Relaxed surfaces of Ru3Ge2O10 (P21/c)

Miller indices refer to the conventional cell with roughly a = 7.7 Å, b = 7.7 Å, c = 7.5 Å, beta = 120.0°. A slab's termination, or an adsorbate's site, needn't be the most stable one. Unless it was free, the lattice is the bulk crystal's, which may come from another functional.

A (10-2) slab (16 Ge, 80 O and 24 Ru atoms), relaxed in RPBE:
120
Lattice="7.8439 0 0 0 13.3797 0 0 0 28.4354" pbc="T T F"
Ge 4.626 1.893 7.176
O 3.848 5.478 7.192
Ge 7.14 8.583 7.176
O 0.074 12.168 7.192
O 5.78 3.418 7.46
O 5.986 10.108 7.46
O 6.055 0.577 7.604
O 5.712 7.267 7.604
Ru 5.75 5.238 7.725
Ru 6.017 11.928 7.725
O 1.138 1.503 7.793
O 2.785 8.193 7.793
O 7.739 5.272 7.937
O 4.027 11.962 7.937
Ru 7.797 0.149 8.497
Ru 3.969 6.839 8.497
O 3.786 1.748 8.894
O 0.137 8.438 8.893
Ge 0.933 5.153 9.355
Ge 2.989 11.843 9.355
Ru 2.021 1.827 9.465
O 5.124 5.483 9.506
O 2.175 6.468 9.464
Ru 1.902 8.517 9.465
O 6.642 12.173 9.506
O 1.748 13.157 9.464
O 1.985 3.732 9.555
O 1.938 10.422 9.555
O 7.834 1.683 9.961
O 3.932 8.373 9.961
O 0.026 5.395 10.928
O 3.896 12.085 10.928
O 5.82 3.373 11.33
O 5.946 10.063 11.33
O 5.652 0.626 11.378
Ge 6.881 1.954 11.45
Ru 5.858 5.279 11.372
O 6.114 7.316 11.378
Ge 4.886 8.644 11.45
Ru 5.908 11.969 11.372
O 2.689 1.604 11.476
O 1.233 8.294 11.476
O 3.949 5.374 11.799
O 7.817 12.065 11.799
Ru 3.894 0.247 12.315
Ru 0.028 6.937 12.315
O 7.822 1.818 12.93
O 3.945 8.508 12.93
Ge 2.973 5.218 13.241
O 6.64 5.584 13.18
Ge 0.95 11.908 13.241
O 5.126 12.274 13.18
Ru 1.889 1.907 13.322
O 1.779 6.572 13.273
Ru 2.034 8.596 13.322
O 2.144 13.262 13.273
O 1.894 3.812 13.361
O 2.028 10.502 13.361
O 3.928 1.803 13.67
O 7.838 8.493 13.671
O 3.916 5.469 14.765
O 0.006 12.159 14.765
O 5.95 3.46 15.075
Ru 5.955 5.366 15.113
O 5.816 10.15 15.075
Ru 5.811 12.056 15.113
O 6.066 0.7 15.162
Ge 4.872 2.054 15.195
O 5.701 7.39 15.162
Ge 6.895 8.744 15.195
O 1.204 1.688 15.255
O 2.718 8.378 15.255
O 0.023 5.454 15.506
O 3.9 12.144 15.506
Ru 7.816 0.335 16.12
Ru 3.95 7.025 16.12
O 3.895 1.897 16.637
O 0.027 8.588 16.637
Ge 0.964 5.318 16.985
O 5.155 5.668 16.96
Ge 2.959 12.008 16.985
O 6.611 12.358 16.96
Ru 1.986 1.993 17.064
O 2.024 3.899 17.105
O 2.192 6.646 17.057
Ru 1.937 8.683 17.064
O 1.898 10.589 17.105
O 1.73 13.336 17.057
O 7.818 1.877 17.508
O 3.948 8.567 17.508
O 0.01 5.589 18.474
O 3.912 12.279 18.474
O 2.72 1.789 18.929
O 5.859 3.54 18.88
O 1.202 8.479 18.929
O 5.907 10.23 18.88
O 5.67 0.805 18.971
Ru 5.824 5.446 18.97
O 6.096 7.495 18.972
Ru 5.943 12.135 18.97
Ge 6.911 2.119 19.081
Ge 4.855 8.809 19.08
O 4.059 5.524 19.542
O 7.708 12.214 19.542
Ru 3.875 0.433 19.938
Ru 0.047 7.123 19.938
O 0.105 2 20.498
O 3.817 8.69 20.498
O 6.707 5.769 20.642
O 5.06 12.459 20.642
Ru 2.095 2.034 20.71
Ru 1.828 8.724 20.71
O 2.133 0.005 20.831
O 1.79 6.695 20.831
O 2.064 3.854 20.975
O 1.858 10.544 20.976
O 3.996 1.794 21.244
O 7.77 8.484 21.244
Ge 3.218 5.379 21.259
Ge 0.704 12.069 21.259

A (10-2) slab with O added as an adsorbate (16 Ge, 81 O and 24 Ru atoms, net moment 1.6 μB), relaxed in RPBE with the first 60 atoms held:
121
Lattice="7.8439 0 0 0 13.3797 0 0 0 28.4354" pbc="T T F"
Ge 4.626 1.893 5.926
O 3.848 5.478 5.942
Ge 7.14 8.583 5.926
O 0.074 12.168 5.942
O 5.78 3.418 6.21
O 5.986 10.108 6.21
O 6.055 0.577 6.354
O 5.712 7.267 6.354
O 1.138 1.503 6.543
Ru 5.75 5.238 6.475
O 2.785 8.193 6.543
Ru 6.017 11.928 6.475
O 7.739 5.272 6.687
O 4.027 11.962 6.687
Ru 7.797 0.149 7.247
Ru 3.969 6.839 7.247
O 3.786 1.748 7.644
O 0.137 8.438 7.643
Ge 0.933 5.153 8.105
Ge 2.989 11.843 8.105
Ru 2.021 1.827 8.215
O 2.175 6.468 8.214
Ru 1.902 8.517 8.215
O 1.748 13.157 8.214
O 1.985 3.732 8.305
O 5.124 5.483 8.256
O 1.938 10.422 8.305
O 6.642 12.173 8.256
O 7.834 1.683 8.711
O 3.932 8.373 8.711
O 0.026 5.395 9.678
O 3.896 12.085 9.678
O 5.652 0.626 10.128
O 5.82 3.373 10.08
Ru 5.858 5.279 10.122
O 6.114 7.316 10.128
O 5.946 10.063 10.08
Ru 5.908 11.969 10.122
O 2.689 1.604 10.226
Ge 6.881 1.954 10.2
O 1.233 8.294 10.226
Ge 4.886 8.644 10.2
O 3.949 5.374 10.549
O 7.817 12.065 10.549
Ru 3.894 0.247 11.065
Ru 0.028 6.937 11.065
O 7.822 1.818 11.68
O 3.945 8.508 11.68
O 6.64 5.584 11.93
O 5.126 12.274 11.93
Ge 2.973 5.218 11.991
O 1.779 6.572 12.023
Ge 0.95 11.908 11.991
O 2.144 13.262 12.023
Ru 1.889 1.907 12.072
O 1.894 3.812 12.111
Ru 2.034 8.596 12.072
O 2.028 10.502 12.111
O 3.928 1.803 12.42
O 7.838 8.493 12.421
O 3.904 5.455 13.524
O 0.007 12.168 13.515
O 5.947 3.463 13.831
O 5.814 10.155 13.813
O 6.073 0.707 13.914
Ge 4.87 2.052 13.946
Ru 5.959 5.367 13.859
O 5.711 7.392 13.923
Ge 6.893 8.761 13.933
Ru 5.81 12.07 13.877
O 1.228 1.676 14.027
O 2.707 8.395 13.991
O 0.037 5.418 14.213
O 3.895 12.122 14.255
Ru 7.823 0.331 14.882
Ru 3.958 7 14.869
O 0.048 8.585 15.348
O 3.926 1.867 15.408
Ge 0.97 5.244 15.681
O 5.205 5.652 15.733
O 2.205 6.562 15.743
Ge 2.939 11.951 15.726
O 6.613 12.364 15.714
Ru 1.939 8.59 15.837
O 1.725 13.305 15.829
Ru 2.017 1.953 15.855
O 2.059 3.861 15.884
O 1.913 10.535 15.905
O 7.829 1.87 16.304
O 3.938 8.471 16.295
O 0.097 5.529 17.219
O 3.95 12.349 17.156
O 5.812 10.249 17.496
Ru 5.953 5.501 17.65
O 6.196 7.556 17.643
O 1.261 8.287 17.563
O 2.789 1.835 17.704
Ru 5.918 12.134 17.743
O 5.867 3.593 17.799
Ge 4.874 8.786 17.835
O 5.751 0.813 17.922
Ge 6.934 2.168 17.863
O 4.047 5.748 18.205
O 7.674 12.097 18.341
Ru 0.166 7.223 18.646
Ru 3.907 0.34 18.71
O 3.831 8.554 19.248
O 0.197 2.16 19.262
Ge 2.839 5.303 19.335
O 6.839 5.935 19.348
O 5.01 12.307 19.423
O 2.084 13.272 19.382
Ru 2.108 1.894 19.506
O 2.09 10.567 19.723
O 1.781 6.652 19.853
O 0.223 8.688 19.933
O 2.281 3.815 20.013
Ge 0.765 11.928 19.978
O 3.89 1.535 20.174
Ru 2.095 8.769 20.177
O 2.406 8.654 21.823

A (10-2) slab (16 Ge, 80 O and 24 Ru atoms, net moment 1.5 μB), relaxed in RPBE with the first 60 atoms held:
120
Lattice="7.8439 0 0 0 13.3797 0 0 0 28.4354" pbc="T T F"
Ge 4.626 1.893 5.926
O 3.848 5.478 5.942
Ge 7.14 8.583 5.926
O 0.074 12.168 5.942
O 5.78 3.418 6.21
O 5.986 10.108 6.21
O 6.055 0.577 6.354
O 5.712 7.267 6.354
O 1.138 1.503 6.543
Ru 5.75 5.238 6.475
O 2.785 8.193 6.543
Ru 6.017 11.928 6.475
O 7.739 5.272 6.687
O 4.027 11.962 6.687
Ru 7.797 0.149 7.247
Ru 3.969 6.839 7.247
O 3.786 1.748 7.644
O 0.137 8.438 7.643
Ge 0.933 5.153 8.105
Ge 2.989 11.843 8.105
Ru 2.021 1.827 8.215
O 2.175 6.468 8.214
Ru 1.902 8.517 8.215
O 1.748 13.157 8.214
O 1.985 3.732 8.305
O 5.124 5.483 8.256
O 1.938 10.422 8.305
O 6.642 12.173 8.256
O 7.834 1.683 8.711
O 3.932 8.373 8.711
O 0.026 5.395 9.678
O 3.896 12.085 9.678
O 5.652 0.626 10.128
O 5.82 3.373 10.08
Ru 5.858 5.279 10.122
O 6.114 7.316 10.128
O 5.946 10.063 10.08
Ru 5.908 11.969 10.122
O 2.689 1.604 10.226
Ge 6.881 1.954 10.2
O 1.233 8.294 10.226
Ge 4.886 8.644 10.2
O 3.949 5.374 10.549
O 7.817 12.065 10.549
Ru 3.894 0.247 11.065
Ru 0.028 6.937 11.065
O 7.822 1.818 11.68
O 3.945 8.508 11.68
O 6.64 5.584 11.93
O 5.126 12.274 11.93
Ge 2.973 5.218 11.991
O 1.779 6.572 12.023
Ge 0.95 11.908 11.991
O 2.144 13.262 12.023
Ru 1.889 1.907 12.072
O 1.894 3.812 12.111
Ru 2.034 8.596 12.072
O 2.028 10.502 12.111
O 3.928 1.803 12.42
O 7.838 8.493 12.421
O 3.919 5.453 13.516
O 0.009 12.166 13.518
O 5.95 3.451 13.835
O 5.822 10.153 13.826
O 6.07 0.706 13.903
Ge 4.866 2.049 13.949
Ru 5.958 5.357 13.852
O 5.699 7.385 13.894
Ge 6.889 8.741 13.943
Ru 5.817 12.062 13.872
O 1.222 1.688 14.021
O 2.727 8.364 14.002
O 0.03 5.434 14.252
O 3.902 12.146 14.253
Ru 7.819 0.342 14.873
Ru 3.96 7.008 14.868
O 3.911 1.878 15.406
O 0.027 8.562 15.382
Ge 0.974 5.292 15.718
O 5.189 5.666 15.708
Ge 2.94 11.99 15.715
O 6.6 12.379 15.702
O 2.188 6.633 15.796
Ru 1.936 8.666 15.793
O 1.884 10.568 15.831
O 1.72 13.322 15.822
Ru 2.004 1.977 15.86
O 2.047 3.892 15.905
O 7.827 1.875 16.293
O 3.947 8.551 16.252
O 3.895 12.258 17.199
O 0.094 5.515 17.279
Ru 5.927 5.484 17.647
O 5.873 10.249 17.58
O 2.739 1.779 17.696
O 5.859 3.582 17.705
O 6.132 7.53 17.673
O 1.211 8.427 17.69
Ge 4.854 8.814 17.816
Ru 5.895 12.146 17.757
O 5.711 0.821 17.853
Ge 6.923 2.155 17.851
O 4.005 5.745 18.164
O 7.664 12.202 18.32
Ru 3.902 0.34 18.7
Ru 7.833 7.15 18.726
O 3.818 8.678 19.241
O 0.159 2.136 19.263
Ge 2.782 5.313 19.279
O 6.707 5.835 19.427
Ru 1.846 8.76 19.449
Ru 2.091 1.91 19.512
O 5.02 12.339 19.452
O 2.103 13.297 19.477
O 1.873 10.57 19.687
O 1.751 6.667 19.808
O 7.755 8.64 19.89
O 2.227 3.841 19.986
Ge 0.66 12.036 20.011
O 3.907 1.602 20.106

A (10-2) slab with O2H added as an adsorbate (16 Ge, 1 H, 82 O and 24 Ru atoms, net moment 0.9 μB), relaxed in RPBE with the first 60 atoms held:
123
Lattice="7.8439 0 0 0 13.3797 0 0 0 28.4354" pbc="T T F"
Ge 4.626 1.893 5.926
O 3.848 5.478 5.942
Ge 7.14 8.583 5.926
O 0.074 12.168 5.942
O 5.78 3.418 6.21
O 5.986 10.108 6.21
O 6.055 0.577 6.354
O 5.712 7.267 6.354
O 1.138 1.503 6.543
Ru 5.75 5.238 6.475
O 2.785 8.193 6.543
Ru 6.017 11.928 6.475
O 7.739 5.272 6.687
O 4.027 11.962 6.687
Ru 7.797 0.149 7.247
Ru 3.969 6.839 7.247
O 3.786 1.748 7.644
O 0.137 8.438 7.643
Ge 0.933 5.153 8.105
Ge 2.989 11.843 8.105
Ru 2.021 1.827 8.215
O 2.175 6.468 8.214
Ru 1.902 8.517 8.215
O 1.748 13.157 8.214
O 1.985 3.732 8.305
O 5.124 5.483 8.256
O 1.938 10.422 8.305
O 6.642 12.173 8.256
O 7.834 1.683 8.711
O 3.932 8.373 8.711
O 0.026 5.395 9.678
O 3.896 12.085 9.678
O 5.652 0.626 10.128
O 5.82 3.373 10.08
Ru 5.858 5.279 10.122
O 6.114 7.316 10.128
O 5.946 10.063 10.08
Ru 5.908 11.969 10.122
O 2.689 1.604 10.226
Ge 6.881 1.954 10.2
O 1.233 8.294 10.226
Ge 4.886 8.644 10.2
O 3.949 5.374 10.549
O 7.817 12.065 10.549
Ru 3.894 0.247 11.065
Ru 0.028 6.937 11.065
O 7.822 1.818 11.68
O 3.945 8.508 11.68
O 6.64 5.584 11.93
O 5.126 12.274 11.93
Ge 2.973 5.218 11.991
O 1.779 6.572 12.023
Ge 0.95 11.908 11.991
O 2.144 13.262 12.023
Ru 1.889 1.907 12.072
O 1.894 3.812 12.111
Ru 2.034 8.596 12.072
O 2.028 10.502 12.111
O 3.928 1.803 12.42
O 7.838 8.493 12.421
O 3.92 5.462 13.517
O 0.004 12.166 13.517
O 5.938 3.458 13.839
O 5.824 10.155 13.829
O 6.07 0.711 13.895
Ru 5.954 5.365 13.857
O 5.695 7.394 13.884
Ge 6.894 8.742 13.945
Ru 5.814 12.063 13.868
O 1.214 1.685 14.016
Ge 4.86 2.05 13.954
O 2.717 8.361 13.999
O 0.023 5.443 14.257
O 3.903 12.154 14.261
Ru 7.809 0.343 14.875
Ru 3.961 7.018 14.866
O 3.901 1.857 15.406
O 0.018 8.543 15.388
Ge 0.982 5.284 15.714
O 5.205 5.686 15.706
Ge 2.927 11.979 15.711
O 6.58 12.384 15.704
Ru 1.989 1.97 15.849
O 2.2 6.622 15.806
Ru 1.93 8.658 15.815
O 1.863 10.564 15.797
O 1.713 13.318 15.821
O 2.062 3.881 15.855
O 7.806 1.887 16.278
O 3.935 8.562 16.262
O 3.847 12.208 17.232
O 0.112 5.472 17.278
O 5.875 10.267 17.616
O 2.707 1.755 17.696
O 5.799 3.59 17.717
Ru 5.932 5.504 17.67
O 6.105 7.55 17.68
O 1.217 8.44 17.661
Ru 5.842 12.173 17.72
O 5.674 0.841 17.805
Ge 6.888 2.186 17.832
Ge 4.839 8.84 17.828
O 4.007 5.796 18.176
O 7.715 12.257 18.234
Ru 3.908 0.352 18.689
Ru 7.789 7.109 18.688
O 0.131 2.135 19.231
Ge 2.785 5.301 19.258
O 3.809 8.709 19.254
O 6.679 5.779 19.436
Ru 1.839 8.697 19.437
Ru 2.059 1.925 19.498
O 5.034 12.379 19.466
O 2.09 13.3 19.586
O 1.885 10.562 19.749
Ge 0.812 11.985 19.7
O 1.723 6.64 19.758
O 2.174 3.844 19.95
O 7.76 8.561 19.876
O 3.907 1.676 20.033
H 6.205 12.962 21.107
O 7.836 11.987 21.326
O 7.078 13.244 21.464

A (10-2) slab with O2H added as an adsorbate (16 Ge, 1 H, 82 O and 24 Ru atoms, net moment 1 μB), relaxed in RPBE with the first 60 atoms held:
123
Lattice="7.8439 0 0 0 13.3797 0 0 0 28.4354" pbc="T T F"
Ge 4.626 1.893 5.926
O 3.848 5.478 5.942
Ge 7.14 8.583 5.926
O 0.074 12.168 5.942
O 5.78 3.418 6.21
O 5.986 10.108 6.21
O 6.055 0.577 6.354
O 5.712 7.267 6.354
O 1.138 1.503 6.543
Ru 5.75 5.238 6.475
O 2.785 8.193 6.543
Ru 6.017 11.928 6.475
O 7.739 5.272 6.687
O 4.027 11.962 6.687
Ru 7.797 0.149 7.247
Ru 3.969 6.839 7.247
O 3.786 1.748 7.644
O 0.137 8.438 7.643
Ge 0.933 5.153 8.105
Ge 2.989 11.843 8.105
Ru 2.021 1.827 8.215
O 2.175 6.468 8.214
Ru 1.902 8.517 8.215
O 1.748 13.157 8.214
O 1.985 3.732 8.305
O 5.124 5.483 8.256
O 1.938 10.422 8.305
O 6.642 12.173 8.256
O 7.834 1.683 8.711
O 3.932 8.373 8.711
O 0.026 5.395 9.678
O 3.896 12.085 9.678
O 5.652 0.626 10.128
O 5.82 3.373 10.08
Ru 5.858 5.279 10.122
O 6.114 7.316 10.128
O 5.946 10.063 10.08
Ru 5.908 11.969 10.122
O 2.689 1.604 10.226
Ge 6.881 1.954 10.2
O 1.233 8.294 10.226
Ge 4.886 8.644 10.2
O 3.949 5.374 10.549
O 7.817 12.065 10.549
Ru 3.894 0.247 11.065
Ru 0.028 6.937 11.065
O 7.822 1.818 11.68
O 3.945 8.508 11.68
O 6.64 5.584 11.93
O 5.126 12.274 11.93
Ge 2.973 5.218 11.991
O 1.779 6.572 12.023
Ge 0.95 11.908 11.991
O 2.144 13.262 12.023
Ru 1.889 1.907 12.072
O 1.894 3.812 12.111
Ru 2.034 8.596 12.072
O 2.028 10.502 12.111
O 3.928 1.803 12.42
O 7.838 8.493 12.421
O 3.916 5.462 13.519
O 0.006 12.16 13.519
O 5.947 3.461 13.815
O 5.822 10.151 13.845
O 6.076 0.707 13.889
Ge 4.875 2.052 13.942
Ru 5.955 5.369 13.853
O 5.699 7.394 13.895
Ge 6.897 8.745 13.946
Ru 5.812 12.062 13.859
O 1.215 1.685 14.016
O 2.716 8.372 14.008
O 0.044 5.43 14.22
O 3.893 12.149 14.252
Ru 7.813 0.337 14.874
Ru 3.962 7.029 14.867
O 3.916 1.872 15.392
O 0.022 8.535 15.392
Ge 1.006 5.275 15.666
O 5.205 5.673 15.719
Ge 2.929 11.959 15.699
O 6.563 12.387 15.719
Ru 2.012 1.961 15.846
O 2.216 6.622 15.809
Ru 1.92 8.66 15.824
O 1.828 10.565 15.803
O 1.725 13.311 15.815
O 2.089 3.896 15.942
O 7.835 1.871 16.285
O 3.938 8.572 16.261
O 0.15 5.473 17.235
O 3.77 12.057 17.285
Ru 5.95 5.474 17.636
O 5.641 0.831 17.7
O 2.767 1.766 17.675
O 5.84 3.561 17.733
O 6.143 7.543 17.654
O 1.259 8.442 17.704
O 5.929 10.234 17.699
Ru 5.817 12.126 17.655
Ge 6.903 2.126 17.841
Ge 4.849 8.8 17.834
O 7.733 12.421 18.161
O 4.125 5.817 18.268
Ru 0.023 7.087 18.626
Ru 3.951 0.322 18.662
Ge 2.624 5.067 18.682
Ge 1.154 11.794 19.119
O 0.132 1.988 19.26
O 3.844 8.671 19.273
O 6.696 5.791 19.355
O 5.172 12.442 19.409
Ru 2.071 1.845 19.474
O 1.714 6.427 19.504
Ru 1.893 8.476 19.612
O 2.188 13.155 19.625
O 2.2 3.729 19.749
O 1.845 10.444 19.904
O 3.912 1.611 20.033
O 7.838 8.38 20.05
O 2.332 8.299 21.517
H 0.492 7.979 21.8
O 1.305 7.927 22.381

A (10-2) slab with O2H added as an adsorbate (16 Ge, 1 H, 82 O and 24 Ru atoms, net moment 1 μB), relaxed in RPBE with the first 60 atoms held:
123
Lattice="7.8439 0 0 0 13.3797 0 0 0 28.4354" pbc="T T F"
Ge 4.626 1.893 5.926
O 3.848 5.478 5.942
Ge 7.14 8.583 5.926
O 0.074 12.168 5.942
O 5.78 3.418 6.21
O 5.986 10.108 6.21
O 6.055 0.577 6.354
O 5.712 7.267 6.354
O 1.138 1.503 6.543
Ru 5.75 5.238 6.475
O 2.785 8.193 6.543
Ru 6.017 11.928 6.475
O 7.739 5.272 6.687
O 4.027 11.962 6.687
Ru 7.797 0.149 7.247
Ru 3.969 6.839 7.247
O 3.786 1.748 7.644
O 0.137 8.438 7.643
Ge 0.933 5.153 8.105
Ge 2.989 11.843 8.105
Ru 2.021 1.827 8.215
O 2.175 6.468 8.214
Ru 1.902 8.517 8.215
O 1.748 13.157 8.214
O 1.985 3.732 8.305
O 5.124 5.483 8.256
O 1.938 10.422 8.305
O 6.642 12.173 8.256
O 7.834 1.683 8.711
O 3.932 8.373 8.711
O 0.026 5.395 9.678
O 3.896 12.085 9.678
O 5.652 0.626 10.128
O 5.82 3.373 10.08
Ru 5.858 5.279 10.122
O 6.114 7.316 10.128
O 5.946 10.063 10.08
Ru 5.908 11.969 10.122
O 2.689 1.604 10.226
Ge 6.881 1.954 10.2
O 1.233 8.294 10.226
Ge 4.886 8.644 10.2
O 3.949 5.374 10.549
O 7.817 12.065 10.549
Ru 3.894 0.247 11.065
Ru 0.028 6.937 11.065
O 7.822 1.818 11.68
O 3.945 8.508 11.68
O 6.64 5.584 11.93
O 5.126 12.274 11.93
Ge 2.973 5.218 11.991
O 1.779 6.572 12.023
Ge 0.95 11.908 11.991
O 2.144 13.262 12.023
Ru 1.889 1.907 12.072
O 1.894 3.812 12.111
Ru 2.034 8.596 12.072
O 2.028 10.502 12.111
O 3.928 1.803 12.42
O 7.838 8.493 12.421
O 3.95 5.463 13.478
O 7.824 12.226 13.485
O 5.825 10.149 13.729
O 5.982 3.442 13.762
Ru 5.978 5.343 13.827
Ru 5.8 12.04 13.841
Ge 4.87 2.083 13.929
Ge 6.899 8.769 13.932
O 6.008 0.691 13.997
O 1.212 1.76 14.008
O 5.764 7.378 13.974
O 2.71 8.393 14.01
O 0.113 5.239 14.185
O 3.817 11.869 14.212
Ru 3.932 7.013 14.84
Ru 0.003 0.391 14.864
O 0.081 8.957 15.348
O 3.865 2.211 15.362
Ge 0.949 5.266 15.7
O 5.121 5.632 15.692
O 2.141 6.622 15.728
O 6.721 12.378 15.727
O 1.779 13.355 15.735
Ge 3.034 12.05 15.751
Ru 2.035 1.95 15.934
Ru 1.879 8.586 15.928
O 0.039 1.794 16.407
O 3.824 8.346 16.366
O 1.968 4.026 16.568
O 2.094 10.772 16.678
O 4.214 12.804 16.847
O 5.527 10.255 17.048
O 7.75 5.664 17.07
O 5.813 3.49 17.566
Ru 5.823 5.424 17.59
Ru 5.951 12.033 17.585
O 2.863 1.868 17.741
O 6.149 7.522 17.695
O 1.224 8.409 17.766
Ge 4.869 8.77 17.784
Ge 6.887 2.118 17.892
O 5.875 0.692 18.215
O 4.081 5.573 18.308
Ge 1.4 11.304 18.408
Ge 2.562 4.711 18.46
O 7.506 11.473 18.54
Ru 3.874 0.265 18.665
Ru 0.056 6.999 18.656
O 1.997 12.958 18.799
O 4.834 12.042 19.141
O 0.159 2.178 19.283
O 6.69 5.654 19.279
O 1.732 6.165 19.258
O 3.993 8.54 19.289
Ru 2.005 1.711 19.45
Ru 2.003 8.354 19.639
O 1.961 10.274 19.733
O 2.408 3.546 19.807
O 0.124 8.107 20.164
O 3.538 1.002 20.367
H 4.333 8.127 20.944
O 2.526 8.146 21.484
O 3.863 7.913 21.805

A (10-2) slab (16 Ge, 80 O and 24 Ru atoms, net moment 2 μB), relaxed in RPBE with the first 60 atoms held:
120
Lattice="7.8439 0 0 0 13.3797 0 0 0 28.4354" pbc="T T F"
Ge 4.626 1.893 5.926
O 3.848 5.478 5.942
Ge 7.14 8.583 5.926
O 0.074 12.168 5.942
O 5.78 3.418 6.21
O 5.986 10.108 6.21
O 6.055 0.577 6.354
O 5.712 7.267 6.354
O 1.138 1.503 6.543
Ru 5.75 5.238 6.475
O 2.785 8.193 6.543
Ru 6.017 11.928 6.475
O 7.739 5.272 6.687
O 4.027 11.962 6.687
Ru 7.797 0.149 7.247
Ru 3.969 6.839 7.247
O 3.786 1.748 7.644
O 0.137 8.438 7.643
Ge 0.933 5.153 8.105
Ge 2.989 11.843 8.105
Ru 2.021 1.827 8.215
O 2.175 6.468 8.214
Ru 1.902 8.517 8.215
O 1.748 13.157 8.214
O 1.985 3.732 8.305
O 5.124 5.483 8.256
O 1.938 10.422 8.305
O 6.642 12.173 8.256
O 7.834 1.683 8.711
O 3.932 8.373 8.711
O 0.026 5.395 9.678
O 3.896 12.085 9.678
O 5.652 0.626 10.128
O 5.82 3.373 10.08
Ru 5.858 5.279 10.122
O 6.114 7.316 10.128
O 5.946 10.063 10.08
Ru 5.908 11.969 10.122
O 2.689 1.604 10.226
Ge 6.881 1.954 10.2
O 1.233 8.294 10.226
Ge 4.886 8.644 10.2
O 3.949 5.374 10.549
O 7.817 12.065 10.549
Ru 3.894 0.247 11.065
Ru 0.028 6.937 11.065
O 7.822 1.818 11.68
O 3.945 8.508 11.68
O 6.64 5.584 11.93
O 5.126 12.274 11.93
Ge 2.973 5.218 11.991
O 1.779 6.572 12.023
Ge 0.95 11.908 11.991
O 2.144 13.262 12.023
Ru 1.889 1.907 12.072
O 1.894 3.812 12.111
Ru 2.034 8.596 12.072
O 2.028 10.502 12.111
O 3.928 1.803 12.42
O 7.838 8.493 12.421
O 3.919 5.456 13.516
O 0.006 12.168 13.517
O 5.948 3.457 13.838
O 5.818 10.155 13.824
O 6.066 0.703 13.907
Ge 4.869 2.053 13.946
Ru 5.952 5.367 13.858
O 5.694 7.392 13.894
Ge 6.89 8.743 13.942
Ru 5.809 12.061 13.859
O 1.211 1.687 14.019
O 2.718 8.364 14.002
O 3.89 12.143 14.234
O 0.02 5.451 14.259
Ru 7.812 0.344 14.877
Ru 3.955 7.01 14.869
O 3.904 1.864 15.395
O 0.016 8.577 15.387
Ge 0.977 5.285 15.716
O 5.198 5.675 15.718
Ge 2.942 12.002 15.706
O 6.606 12.371 15.713
Ru 1.997 1.979 15.837
O 2.069 3.89 15.847
O 2.186 6.629 15.802
Ru 1.927 8.668 15.816
O 1.896 10.578 15.849
O 1.713 13.326 15.826
O 7.812 1.89 16.288
O 3.925 8.54 16.264
O 3.923 12.322 17.168
O 0.114 5.45 17.287
O 5.842 10.238 17.537
O 2.732 1.801 17.692
Ru 5.921 5.486 17.671
O 6.103 7.535 17.673
O 1.207 8.454 17.663
Ru 5.922 12.126 17.709
O 5.69 0.812 17.826
Ge 6.882 2.169 17.836
O 5.787 3.569 17.752
Ge 4.823 8.807 17.83
O 4.002 5.811 18.201
O 7.665 12.134 18.315
Ru 3.858 0.374 18.685
Ru 7.794 7.107 18.682
O 0.135 2.089 19.248
Ge 2.73 5.286 19.211
O 3.794 8.753 19.256
O 6.663 5.789 19.426
Ru 1.812 8.751 19.441
O 5.007 12.371 19.381
O 2.072 13.278 19.43
Ru 2.057 1.892 19.49
O 1.711 6.643 19.747
O 1.804 10.552 19.799
O 2.175 3.825 19.943
O 7.735 8.561 19.875
Ge 0.637 12.037 20.046
O 3.864 1.61 20.125
